Relaxed structures from a DFT study of one H2 molecule in hydrogenated amorphous silicon carbonitride (SiCN:H) with 39% H (modelled as Si36N22C28H54)

They can include metastable forms, forms that only their symmetry keeps from distorting, and reference structures, such as a clean host or a free molecule. Many lattices were held, and may come from another functional. Learned potentials proposed many of the starting structures, and made any amorphous part.

A cell of the film with one added H2 (28 C, 56 H, 22 N and 36 Si atoms), relaxed in r2SCAN+rVV10:
142
Lattice="11.5422 -0.4428 -0.017 -0.4551 11.1188 -0.7802 -0.0184 -0.7588 11.5805" pbc="T T T"
H 0.411 0.947 -0.055
Si 1.499 5.248 0.023
Si 5.454 7.431 -0.041
Si 2.529 2.319 0.08
N 11.327 4.268 0.109
H 2.973 7.925 0.197
Si 4.745 4.524 0.257
H 4.45 0.865 0.364
N 5.621 3.07 0.57
H 6.046 8.659 0.551
H 7.81 10.695 0.561
H 1.508 6.558 0.733
Si 11.207 2.682 0.825
C 2.812 4.092 0.812
H 3.011 0.024 0.928
H 9.775 2.291 0.927
C 3.543 0.984 0.966
H 10.717 10.456 1.026
Si 7.708 5.469 1.099
C 5.791 5.929 1.064
H 8.416 7.75 1.424
H 7.698 -0.035 1.638
H 1.376 0.041 1.841
Si 6.243 3.115 2.147
H 9.601 6.665 2.08
C 8.521 6.858 2.06
N 7.769 4.006 2.153
H 4.492 9.244 2.168
H 0.147 10.279 2.38
C 0.49 0.001 2.469
C 0.442 3.165 2.505
Si 2.178 3.851 2.59
H 6.937 9.09 2.559
H 2.887 10.292 2.6
Si 4.047 1.332 2.725
H 9.413 1.032 2.913
N 5.885 1.597 2.915
Si 5.506 5.803 2.959
H -0.16 3.852 3.109
N 5.175 4.117 3.08
H 10.369 5.002 3.149
H 1.216 5.888 3.178
N 6.605 8.495 3.318
Si 0.134 1.574 3.421
N 3.119 2.666 3.432
Si 4.887 8.629 3.449
N 1.991 5.333 3.548
N 4.318 6.989 3.528
Si 7.77 7.281 3.728
N 3.571 0.077 3.774
N 9.982 1.064 3.76
Si 8.122 4.401 3.879
H -0.05 7.575 4.03
H 7.225 10.394 3.973
C 9.898 4.997 4.14
H 10.491 9.679 4.122
C 6.877 5.786 4.288
Si 4.305 3.392 4.435
Si 3.113 6.22 4.516
Si 6.523 1.618 4.582
H 0.858 1.638 4.706
H 10.394 4.209 4.722
N 9.006 7.68 4.843
N 4.253 9.559 4.792
Si 10.387 6.646 4.899
C 7.884 2.913 4.966
C 11.088 9.827 5.021
C 7.584 0.24 5.231
Si 9.059 1.369 5.169
H 9.062 8.599 5.257
H 0.027 9.328 5.31
Si 4.055 0.101 5.411
C 4.075 4.926 5.431
C 4.967 1.886 5.52
H 0.819 -0.165 5.568
N 2.547 7.393 5.728
Si 5.795 5.652 5.866
H 6.359 8.057 5.945
Si 3.94 8.454 6.14
H 11.174 1.627 6.227
H 1.029 4.505 6.198
H 7.235 0.066 6.257
C 5.56 7.463 6.415
H 3.003 0.17 6.454
C 10.212 1.254 6.633
H 7.879 9.711 6.583
C 11.01 6.653 6.671
Si 7.884 3.466 6.78
Si 1.326 6.857 6.931
H 10.724 7.662 7.013
Si 3.285 4.749 7.061
C 1.474 5.03 7.054
Si 10.686 -0.456 7.232
Si 5.177 2.674 7.187
N 9.502 3.955 7.274
C 6.296 4.334 7.269
C 8.729 9.866 7.253
H 7.772 2.14 7.47
H 5.719 7.559 7.493
H 4.453 10.352 7.559
N 3.624 3.197 7.705
H 8.962 8.912 7.739
C 3.731 9.528 7.65
H 2.735 9.96 7.768
Si 9.998 5.529 7.857
H 7.954 6.77 7.893
H 1.412 -0.293 7.979
Si 10.124 2.454 8.035
H 5.7 1.725 8.209
N 4.068 5.815 8.246
C 0.51 -0.03 8.548
N 8.682 6.398 8.5
N 1.816 7.341 8.544
H -0.132 10.261 8.467
N 0.256 2.865 8.633
H 3.967 8.973 8.561
Si 0.799 4.495 8.714
H 8.844 -0.563 8.819
Si 5.521 5.073 8.919
H 1.426 8.176 8.968
H 3.442 0.933 9.332
Si 3.373 3.324 9.409
C 10.903 5.04 9.363
Si 2.927 6.331 9.45
H 6.252 7.338 9.386
Si 0.951 1.504 9.494
H 8.214 2.41 9.724
C 9.308 2.365 9.71
C 2.809 1.664 9.84
C 2.15 4.676 9.893
H -0.232 6.356 9.908
C 6.355 6.391 9.943
N 4.861 3.919 10.101
H 9.619 1.45 10.23
Si 8.172 6.226 10.151
Si 10.007 3.924 10.573
H 3.845 8.232 10.711
H 8.736 7.387 10.901
C 3.684 7.169 10.957
N 8.543 4.772 11.112
C 0.645 1.245 11.363
H 6.102 1.919 11.359

A cell of the film with one added H2 (28 C, 56 H, 22 N and 36 Si atoms), relaxed in r2SCAN+rVV10:
142
Lattice="11.5422 -0.4428 -0.017 -0.4551 11.1188 -0.7802 -0.0184 -0.7588 11.5805" pbc="T T T"
H 0.422 0.946 -0.066
Si 1.502 5.245 0.018
Si 5.46 7.433 -0.042
Si 2.534 2.318 0.076
N 11.329 4.265 0.104
H 2.977 7.924 0.192
Si 4.749 4.525 0.255
H 4.445 0.851 0.363
H 6.057 8.665 0.545
N 5.623 3.07 0.569
H 1.51 6.555 0.724
Si 11.212 2.679 0.816
C 2.814 4.091 0.809
H 2.999 0.028 0.934
H 9.779 2.285 0.919
H 10.704 10.531 0.919
C 3.541 0.982 0.966
Si 7.713 5.466 1.099
C 5.796 5.931 1.064
H 8.423 7.746 1.424
H 1.375 -0.026 1.883
Si 6.245 3.111 2.145
H 9.606 6.661 2.084
C 8.526 6.855 2.061
N 7.772 4.003 2.152
H 4.493 9.238 2.165
H 1.985 8.261 2.339
H -0.034 10.262 2.331
C 0.437 -0.001 2.432
C 0.442 3.162 2.498
Si 2.179 3.848 2.587
H 6.943 9.096 2.567
H 2.879 10.295 2.601
Si 4.05 1.331 2.723
H 9.392 1.105 2.897
N 5.887 1.594 2.914
H 1.552 8.573 2.863
Si 5.509 5.8 2.958
H -0.161 3.85 3.102
N 5.177 4.115 3.077
H 10.372 5 3.155
H 1.218 5.888 3.172
N 6.608 8.495 3.32
Si 0.117 1.568 3.4
N 3.119 2.666 3.43
Si 4.888 8.627 3.447
N 1.993 5.333 3.542
N 4.324 6.986 3.528
N 9.963 1.073 3.743
Si 7.771 7.278 3.728
N 3.574 0.078 3.772
Si 8.123 4.398 3.878
H -0.061 7.567 4.038
H 7.21 10.381 4.017
C 9.897 4.991 4.144
H 10.494 9.661 4.119
C 6.879 5.783 4.287
Si 4.306 3.391 4.433
Si 3.115 6.219 4.512
Si 6.521 1.615 4.581
H 0.847 1.606 4.681
H 10.392 4.202 4.726
N 9.003 7.676 4.847
N 4.254 9.557 4.79
Si 10.382 6.64 4.907
C 7.882 2.911 4.965
C -0.445 10.26 5.03
C 7.58 0.242 5.247
Si 9.056 1.368 5.165
H 9.057 8.593 5.266
H 0.03 9.318 5.313
Si 4.057 0.101 5.409
C 4.076 4.925 5.428
H 0.83 -0.181 5.549
C 4.966 1.887 5.519
N 2.548 7.392 5.725
Si 5.796 5.651 5.863
H 6.36 8.056 5.943
Si 3.941 8.453 6.138
H 11.18 1.633 6.215
H 1.032 4.505 6.194
H 7.234 0.102 6.279
C 5.562 7.463 6.413
H 3.004 0.168 6.452
C 10.221 1.254 6.621
H 7.887 9.721 6.574
C 11.011 6.652 6.674
Si 7.886 3.466 6.778
Si 1.328 6.856 6.929
H 10.724 7.661 7.017
Si 3.287 4.749 7.059
C 1.477 5.029 7.051
Si 10.698 -0.456 7.221
Si 5.179 2.674 7.184
C 8.74 9.869 7.243
N 9.505 3.954 7.271
C 6.298 4.334 7.267
H 7.776 2.141 7.471
H 5.721 7.557 7.491
C 3.733 9.527 7.648
H 4.454 10.352 7.556
N 3.627 3.198 7.703
H 8.969 8.914 7.726
H 2.737 9.957 7.768
Si 10 5.526 7.858
H 7.955 6.764 7.893
H 1.425 -0.285 7.966
Si 10.129 2.451 8.028
H 5.702 1.725 8.206
N 4.071 5.815 8.243
H -0.118 10.258 8.45
C 0.521 -0.028 8.536
N 8.684 6.394 8.499
N 1.819 7.34 8.542
N 0.261 2.864 8.627
H 3.972 8.972 8.558
Si 0.802 4.494 8.711
H 8.86 -0.559 8.81
Si 5.524 5.073 8.917
H 1.423 8.17 8.969
H 3.451 0.933 9.328
Si 3.377 3.323 9.406
C 10.906 5.038 9.361
Si 2.93 6.33 9.448
H 6.258 7.337 9.384
Si 0.958 1.504 9.487
H 8.22 2.404 9.717
C 9.314 2.361 9.704
C 2.816 1.662 9.836
C 2.153 4.674 9.889
H -0.23 6.353 9.908
C 6.359 6.39 9.942
N 4.864 3.92 10.099
H 9.627 1.447 10.223
Si 8.176 6.223 10.151
Si 10.009 3.921 10.569
H 3.848 8.233 10.709
H 8.742 7.381 10.902
C 3.69 7.169 10.955
N 8.546 4.767 11.111
C 0.65 1.245 11.355
H 6.101 1.915 11.357

A cell of the film with one added H2 (28 C, 56 H, 22 N and 36 Si atoms), relaxed in r2SCAN+rVV10:
142
Lattice="11.5422 -0.4428 -0.017 -0.4551 11.1188 -0.7802 -0.0184 -0.7588 11.5805" pbc="T T T"
H 0.409 0.944 -0.064
Si 1.497 5.246 0.018
Si 5.453 7.433 -0.046
Si 2.527 2.317 0.075
N 11.325 4.265 0.105
H 2.972 7.925 0.192
Si 4.744 4.524 0.253
H 4.447 0.861 0.358
H 6.052 8.664 0.54
N 5.62 3.07 0.567
H 1.504 6.558 0.727
Si 11.208 2.678 0.818
C 2.81 4.091 0.808
H 3.007 0.023 0.923
H 9.775 2.285 0.924
C 3.541 0.982 0.962
H 10.71 10.466 1.043
Si 7.708 5.466 1.098
C 5.791 5.93 1.061
H 8.42 7.746 1.424
H 1.37 0.053 1.844
Si 6.241 3.111 2.144
H 9.602 6.659 2.083
C 8.522 6.854 2.061
N 7.767 4.003 2.152
H 4.49 9.239 2.164
H 0.151 10.287 2.387
C 0.489 0.009 2.478
C 0.44 3.166 2.499
Si 2.177 3.849 2.585
H 6.937 9.093 2.563
H 2.886 10.289 2.594
Si 4.046 1.329 2.72
H 9.409 1.104 2.9
N 5.883 1.594 2.912
Si 5.503 5.801 2.956
H -0.163 3.859 3.097
N 5.172 4.115 3.075
H 10.366 4.998 3.151
H 1.214 5.886 3.174
N 6.604 8.494 3.318
Si 0.129 1.583 3.425
N 3.116 2.663 3.427
Si 4.884 8.627 3.446
N 1.989 5.331 3.543
N 4.316 6.987 3.524
Si 7.768 7.278 3.727
N 3.569 0.074 3.768
N 9.972 1.076 3.753
Si 8.118 4.399 3.878
H -0.055 7.572 4.028
H 7.213 10.384 4.004
C 9.894 4.994 4.141
H 10.474 9.674 4.111
C 6.873 5.784 4.285
Si 4.302 3.389 4.431
Si 3.111 6.218 4.512
Si 6.518 1.615 4.579
H 0.846 1.653 4.712
H 10.389 4.205 4.724
N 9.002 7.676 4.845
N 4.249 9.557 4.788
Si 10.384 6.643 4.9
C 7.878 2.911 4.964
C 11.079 9.826 5.005
C 7.579 0.241 5.241
Si 9.053 1.37 5.166
H 9.054 8.592 5.266
H 0.02 9.328 5.295
Si 4.052 0.098 5.406
C 4.072 4.923 5.426
H 0.809 -0.168 5.543
C 4.962 1.884 5.516
N 2.544 7.391 5.722
Si 5.791 5.651 5.862
H 6.355 8.056 5.943
Si 3.935 8.452 6.136
H 11.17 1.635 6.221
H 1.027 4.501 6.193
H 7.233 0.092 6.273
H 2.998 0.166 6.447
C 5.556 7.462 6.412
C 10.211 1.257 6.626
H 7.887 9.714 6.594
C 11.008 6.653 6.67
Si 7.88 3.466 6.778
Si 1.325 6.854 6.926
C 1.472 5.027 7.049
H 10.725 7.664 7.011
Si 3.282 4.746 7.057
Si 10.692 -0.452 7.222
Si 5.174 2.672 7.183
N 9.496 3.958 7.274
C 6.292 4.333 7.265
C 8.742 9.871 7.257
H 7.771 2.141 7.47
H 5.714 7.556 7.49
C 3.724 9.526 7.646
H 4.437 10.357 7.552
N 3.62 3.194 7.701
H 8.979 8.919 7.745
H 2.724 9.948 7.768
H 1.434 -0.234 7.927
Si 9.998 5.53 7.858
H 7.967 6.79 7.903
Si 10.122 2.454 8.031
H 5.698 1.722 8.204
N 4.066 5.811 8.241
H -0.069 10.249 8.416
C 0.532 -0.018 8.518
N 8.691 6.408 8.508
N 1.817 7.338 8.537
N 0.254 2.864 8.628
H 3.968 8.974 8.556
Si 0.798 4.493 8.71
H 8.862 -0.555 8.822
Si 5.518 5.07 8.914
H 1.425 8.17 8.962
H 3.441 0.931 9.328
Si 3.372 3.322 9.405
C 10.904 5.036 9.361
Si 2.926 6.33 9.445
H 6.252 7.334 9.38
Si 0.952 1.504 9.487
H 8.213 2.406 9.721
C 9.307 2.363 9.707
C 2.809 1.663 9.837
C 2.149 4.674 9.888
H -0.229 6.347 9.908
C 6.352 6.386 9.937
N 4.86 3.918 10.097
H 9.62 1.448 10.225
Si 8.167 6.224 10.155
H 10.976 8.199 10.228
Si 10.006 3.921 10.57
H 3.843 8.233 10.706
H -0.025 8.844 10.718
H 8.71 7.384 10.918
C 3.683 7.169 10.953
N 8.542 4.769 11.111
C 0.643 1.241 11.355
H 6.098 1.915 11.356

A cell of the film with one added H2 (28 C, 56 H, 22 N and 36 Si atoms), relaxed in r2SCAN+rVV10:
142
Lattice="11.5422 -0.4428 -0.017 -0.4551 11.1188 -0.7802 -0.0184 -0.7588 11.5805" pbc="T T T"
H 0.415 0.951 -0.062
Si 1.5 5.253 0.021
Si 5.459 7.44 -0.042
Si 2.531 2.324 0.077
N 11.327 4.271 0.105
H 2.979 7.939 0.195
Si 4.747 4.531 0.256
H 4.448 0.866 0.361
H 6.057 8.669 0.548
N 5.621 3.077 0.57
H 1.507 6.564 0.731
Si 11.21 2.684 0.818
C 2.812 4.097 0.81
H 3.008 0.031 0.926
H 9.776 2.29 0.922
C 3.543 0.989 0.964
H 10.713 10.468 1.002
Si 7.71 5.472 1.097
C 5.793 5.937 1.064
H 8.419 7.753 1.422
H 1.376 0.033 1.846
Si 6.244 3.117 2.146
H 9.603 6.668 2.08
C 8.523 6.861 2.059
N 7.77 4.009 2.152
H 4.492 9.245 2.166
H 0.115 10.277 2.369
C 0.479 0.001 2.458
C 0.441 3.166 2.5
Si 2.178 3.853 2.588
H 6.94 9.102 2.568
H 2.89 10.295 2.597
Si 4.049 1.335 2.722
H 9.402 1.107 2.897
N 5.887 1.599 2.913
Si 5.507 5.807 2.958
H -0.161 3.854 3.104
N 5.176 4.121 3.078
H 10.369 5.004 3.147
H 1.217 5.892 3.176
N 6.606 8.501 3.321
Si 0.126 1.574 3.411
N 3.119 2.67 3.43
Si 4.887 8.633 3.448
N 1.99 5.336 3.546
N 4.319 6.993 3.527
N 9.969 1.074 3.746
Si 7.771 7.285 3.727
N 3.571 0.081 3.771
Si 8.122 4.406 3.878
H -0.047 7.576 4.028
H 7.211 10.388 4.015
C 9.898 5 4.138
H 10.495 9.677 4.115
C 6.878 5.791 4.287
Si 4.305 3.396 4.434
Si 3.113 6.224 4.514
Si 6.522 1.621 4.58
H 0.848 1.632 4.697
H 10.393 4.212 4.721
N 9.01 7.685 4.838
N 4.252 9.563 4.79
Si 10.389 6.65 4.897
C 7.883 2.917 4.964
C 11.095 9.828 5.013
C 7.58 0.248 5.245
Si 9.057 1.374 5.165
H 9.056 8.595 5.272
H 0.031 9.329 5.306
Si 4.055 0.106 5.409
C 4.075 4.931 5.429
C 4.966 1.892 5.519
H 0.828 -0.168 5.554
N 2.547 7.397 5.726
Si 5.795 5.658 5.864
H 6.358 8.063 5.944
Si 3.939 8.458 6.138
H 11.178 1.638 6.219
H 1.031 4.511 6.196
H 7.235 0.107 6.278
C 5.56 7.469 6.414
H 3.001 0.174 6.451
C 10.219 1.26 6.623
H 7.883 9.729 6.578
C 11.011 6.658 6.669
Si 7.885 3.471 6.778
Si 1.327 6.862 6.929
H 10.724 7.668 7.01
Si 3.286 4.755 7.06
C 1.476 5.035 7.053
Si 10.695 -0.45 7.221
Si 5.178 2.68 7.185
C 8.737 9.876 7.244
N 9.503 3.96 7.27
C 6.297 4.34 7.267
H 7.774 2.147 7.471
H 5.719 7.565 7.492
H 4.441 10.365 7.548
C 3.727 9.535 7.646
N 3.625 3.203 7.704
H 8.965 8.921 7.73
H 2.729 9.959 7.766
Si 9.999 5.533 7.855
H 7.955 6.773 7.892
H 1.422 -0.28 7.967
Si 10.126 2.458 8.029
H 5.702 1.73 8.207
N 4.07 5.821 8.245
C 0.518 -0.023 8.538
N 8.683 6.402 8.498
N 1.818 7.347 8.543
H -0.121 10.264 8.451
N 0.259 2.87 8.629
H 3.972 8.986 8.558
Si 0.8 4.501 8.713
H 8.862 -0.55 8.811
Si 5.522 5.079 8.918
H 1.425 8.179 8.968
H 3.446 0.939 9.33
Si 3.374 3.33 9.408
C 10.904 5.044 9.361
Si 2.929 6.338 9.449
H 6.255 7.344 9.385
Si 0.954 1.509 9.489
H 8.216 2.409 9.719
C 9.31 2.367 9.705
C 2.812 1.669 9.838
C 2.151 4.683 9.891
H -0.232 6.36 9.907
C 6.358 6.397 9.942
N 4.862 3.926 10.1
Si 8.175 6.23 10.15
H 9.622 1.452 10.225
H 6.704 -0.711 10.437
Si 10.007 3.927 10.569
H 3.853 8.241 10.705
H 8.741 7.388 10.9
C 3.689 7.178 10.955
N 8.543 4.774 11.11
H 6.905 -0.782 11.152
C 0.647 1.249 11.357
H 6.088 1.907 11.36

A cell of the film with one added H2 (28 C, 56 H, 22 N and 36 Si atoms), relaxed in r2SCAN+rVV10:
142
Lattice="11.5422 -0.4428 -0.017 -0.4551 11.1188 -0.7802 -0.0184 -0.7588 11.5805" pbc="T T T"
H 0.465 8.96 -0.392
H 0.467 0.966 -0.069
Si 5.506 7.456 -0.063
Si 1.548 5.267 0
Si 2.581 2.339 0.061
N -0.167 4.729 0.105
Si 4.795 4.548 0.237
H 3.027 7.931 0.184
H 4.499 0.881 0.343
H 6.102 8.689 0.523
N 5.671 3.094 0.55
H 1.556 6.577 0.71
Si 11.259 2.702 0.807
C 2.863 4.114 0.791
H 3.057 0.047 0.907
C 3.594 1.004 0.947
H 9.827 2.308 0.912
C 5.843 5.954 1.044
H 10.778 10.505 1.046
Si 7.76 5.49 1.079
H 8.46 7.771 1.402
H 1.433 0.097 1.845
C 8.572 6.881 2.039
Si 6.292 3.135 2.127
N 7.819 4.027 2.135
H 9.654 6.695 2.055
H 4.542 9.264 2.15
H 0.221 10.326 2.386
C 0.555 0.051 2.481
C 0.491 3.198 2.488
H 6.99 9.119 2.547
Si 2.23 3.875 2.569
H 2.935 10.314 2.583
Si 4.098 1.352 2.705
H 9.468 1.142 2.889
N 5.934 1.618 2.896
Si 5.556 5.825 2.939
H -0.109 3.897 3.081
N 5.224 4.139 3.059
H 10.414 5.027 3.127
H 1.269 5.913 3.157
N 6.656 8.519 3.302
Si 0.185 1.621 3.423
N 3.167 2.687 3.411
Si 4.937 8.652 3.431
N 2.044 5.358 3.526
N 4.37 7.011 3.51
N 10.027 1.106 3.743
Si 7.821 7.303 3.708
N 3.622 0.099 3.756
Si 8.171 4.423 3.861
H 0.002 7.595 4.012
H 7.263 10.408 3.984
C 9.946 5.019 4.12
H 10.542 9.707 4.102
C 6.927 5.808 4.268
Si 4.354 3.413 4.415
Si 3.165 6.242 4.497
Si 6.569 1.639 4.562
H 0.896 1.699 4.715
H 10.444 4.23 4.699
N 9.058 7.702 4.821
N 4.302 9.58 4.775
C 7.929 2.935 4.948
Si 10.438 6.667 4.88
C -0.404 10.295 5.02
C 7.628 0.264 5.223
Si 9.103 1.392 5.154
H 9.109 8.617 5.245
H 0.08 9.353 5.286
Si 4.104 0.122 5.394
C 4.125 4.947 5.411
C 5.014 1.908 5.501
H 0.868 -0.136 5.553
N 2.597 7.412 5.709
Si 5.844 5.673 5.846
H 6.408 8.077 5.926
Si 3.989 8.475 6.123
H 11.218 1.645 6.213
H 1.082 4.518 6.172
H 7.28 0.113 6.254
H 3.052 0.19 6.437
C 5.61 7.484 6.396
C 10.257 1.27 6.617
H 7.923 9.729 6.561
C 11.06 6.672 6.652
Si 7.931 3.487 6.761
Si 1.376 6.873 6.909
Si 3.334 4.768 7.041
C 1.523 5.045 7.029
H 10.775 7.681 6.995
Si 10.732 -0.439 7.216
Si 5.226 2.695 7.167
C 6.344 4.356 7.249
C 8.774 9.88 7.231
N 9.549 3.972 7.253
H 7.818 2.162 7.453
H 5.769 7.579 7.474
H 4.497 10.376 7.541
C 3.781 9.547 7.635
N 3.673 3.217 7.686
H 9.006 8.925 7.714
Si 10.047 5.545 7.836
H 2.782 9.969 7.759
H 8.006 6.79 7.873
H 1.455 -0.29 7.974
Si 10.171 2.471 8.017
H 5.749 1.746 8.189
N 4.115 5.836 8.225
C 0.551 -0.015 8.537
N 8.733 6.417 8.48
N 1.868 7.36 8.52
H 4.024 8.991 8.542
H -0.098 10.281 8.46
N 0.305 2.88 8.613
Si 0.848 4.51 8.69
H 8.89 -0.55 8.799
Si 5.568 5.094 8.898
H 1.415 8.148 8.97
H 3.491 0.95 9.313
C 10.953 5.052 9.338
Si 3.421 3.342 9.389
Si 2.975 6.35 9.43
H 6.303 7.357 9.362
Si 0.999 1.521 9.476
H 8.262 2.428 9.706
C 9.356 2.383 9.692
C 2.858 1.682 9.82
C 2.197 4.694 9.871
H -0.18 6.364 9.884
C 6.404 6.411 9.921
N 4.909 3.941 10.081
Si 8.221 6.246 10.131
H 9.667 1.468 10.212
Si 10.056 3.942 10.552
H 3.881 8.253 10.699
C 3.732 7.187 10.94
H 8.778 7.408 10.883
H -0.165 8.509 10.894
N 8.593 4.791 11.092
C 0.696 1.265 11.347
H 6.149 1.939 11.339

A cell of the film with one added H2 (28 C, 56 H, 22 N and 36 Si atoms), relaxed in r2SCAN+rVV10:
142
Lattice="11.5422 -0.4428 -0.017 -0.4551 11.1188 -0.7802 -0.0184 -0.7588 11.5805" pbc="T T T"
H 0.376 0.946 -0.062
Si 1.466 5.247 0.019
Si 5.422 7.429 -0.045
Si 2.493 2.317 0.074
N 11.293 4.267 0.104
H 2.943 7.934 0.191
Si 4.711 4.52 0.253
H 4.409 0.861 0.354
N 5.586 3.066 0.567
H 6.021 8.656 0.551
H 1.476 6.557 0.73
Si 11.173 2.681 0.818
C 2.776 4.089 0.808
H 2.971 0.024 0.923
H 9.739 2.293 0.922
C 3.505 0.982 0.96
H 10.677 10.461 1.001
Si 7.674 5.465 1.095
C 5.756 5.926 1.06
H 8.382 7.746 1.422
H 1.341 0.024 1.847
Si 6.209 3.108 2.142
N 7.734 4.002 2.149
H 9.566 6.661 2.08
C 8.486 6.854 2.058
H 4.454 9.236 2.163
H 0.077 10.27 2.369
C 0.443 -0.006 2.458
C 0.405 3.159 2.499
Si 2.142 3.845 2.585
H 6.904 9.096 2.567
H 2.854 10.287 2.592
Si 4.013 1.328 2.717
H 9.366 1.09 2.896
N 5.851 1.59 2.91
Si 5.47 5.798 2.955
H 11.346 3.404 3.087
N 5.14 4.112 3.075
H 10.333 4.996 3.147
H 1.18 5.883 3.173
N 6.569 8.494 3.319
Si 0.09 1.568 3.41
N 3.083 2.661 3.427
Si 4.849 8.624 3.444
N 1.954 5.328 3.543
N 4.282 6.984 3.523
N 9.934 1.065 3.746
Si 7.734 7.278 3.725
N 3.536 0.073 3.766
Si 8.085 4.398 3.875
H -0.087 7.571 4.025
H 7.174 10.379 4.016
C 9.861 4.993 4.137
H 10.449 9.672 4.117
C 6.84 5.783 4.284
Si 4.269 3.388 4.43
Si 3.076 6.216 4.511
Si 6.485 1.613 4.578
H 0.812 1.625 4.696
H 10.356 4.205 4.721
N 8.969 7.676 4.841
N 4.214 9.555 4.786
Si 10.351 6.643 4.896
C 7.846 2.909 4.962
C 11.05 9.822 5.014
C 7.544 0.241 5.244
Si 9.021 1.367 5.163
H 9.017 8.588 5.271
H -0.015 9.322 5.306
Si 4.017 0.098 5.404
C 4.039 4.923 5.426
C 4.929 1.883 5.515
H 0.783 -0.174 5.556
N 2.51 7.389 5.722
Si 5.758 5.65 5.862
H 6.321 8.056 5.941
Si 3.901 8.451 6.135
H 11.141 1.63 6.219
H 0.994 4.504 6.194
H 7.198 0.102 6.276
H 2.962 0.167 6.445
C 5.523 7.462 6.411
C 10.18 1.254 6.623
H 7.841 9.72 6.578
C 10.974 6.652 6.667
Si 7.848 3.464 6.776
Si 1.29 6.855 6.926
H 10.688 7.661 7.009
Si 3.25 4.747 7.057
C 1.439 5.028 7.05
Si 10.652 -0.455 7.224
Si 5.141 2.671 7.182
C 8.692 9.875 7.247
N 9.466 3.955 7.268
C 6.26 4.332 7.264
H 7.739 2.14 7.469
H 5.681 7.558 7.489
H 4.405 10.356 7.548
C 3.688 9.528 7.643
N 3.588 3.195 7.7
H 8.92 8.924 7.741
H 2.69 9.954 7.759
Si 9.963 5.528 7.853
H 7.919 6.768 7.891
H 1.379 -0.29 7.969
Si 10.09 2.453 8.028
H 5.665 1.721 8.203
N 4.034 5.812 8.242
C 0.476 -0.029 8.539
N 8.648 6.397 8.496
N 1.782 7.339 8.54
H -0.165 10.259 8.454
N 0.222 2.865 8.627
H 3.929 8.979 8.556
Si 0.764 4.495 8.71
H 8.812 -0.544 8.807
Si 5.486 5.07 8.915
H 1.395 8.176 8.963
H 3.407 0.931 9.327
Si 3.337 3.322 9.405
C 10.869 5.039 9.359
Si 2.894 6.331 9.446
H 6.217 7.334 9.382
Si 0.916 1.503 9.487
H 8.181 2.407 9.719
C 9.275 2.364 9.704
C 2.773 1.662 9.835
H 6.146 10.078 9.765
C 2.116 4.676 9.889
H -0.267 6.355 9.904
C 6.321 6.387 9.939
N 4.826 3.916 10.096
Si 8.137 6.224 10.148
H 9.587 1.449 10.223
H 6.088 9.963 10.5
Si 9.973 3.923 10.569
H 3.82 8.233 10.7
H 8.699 7.384 10.899
C 3.654 7.172 10.952
N 8.509 4.77 11.109
C 0.608 1.244 11.356
H 6.056 1.9 11.356
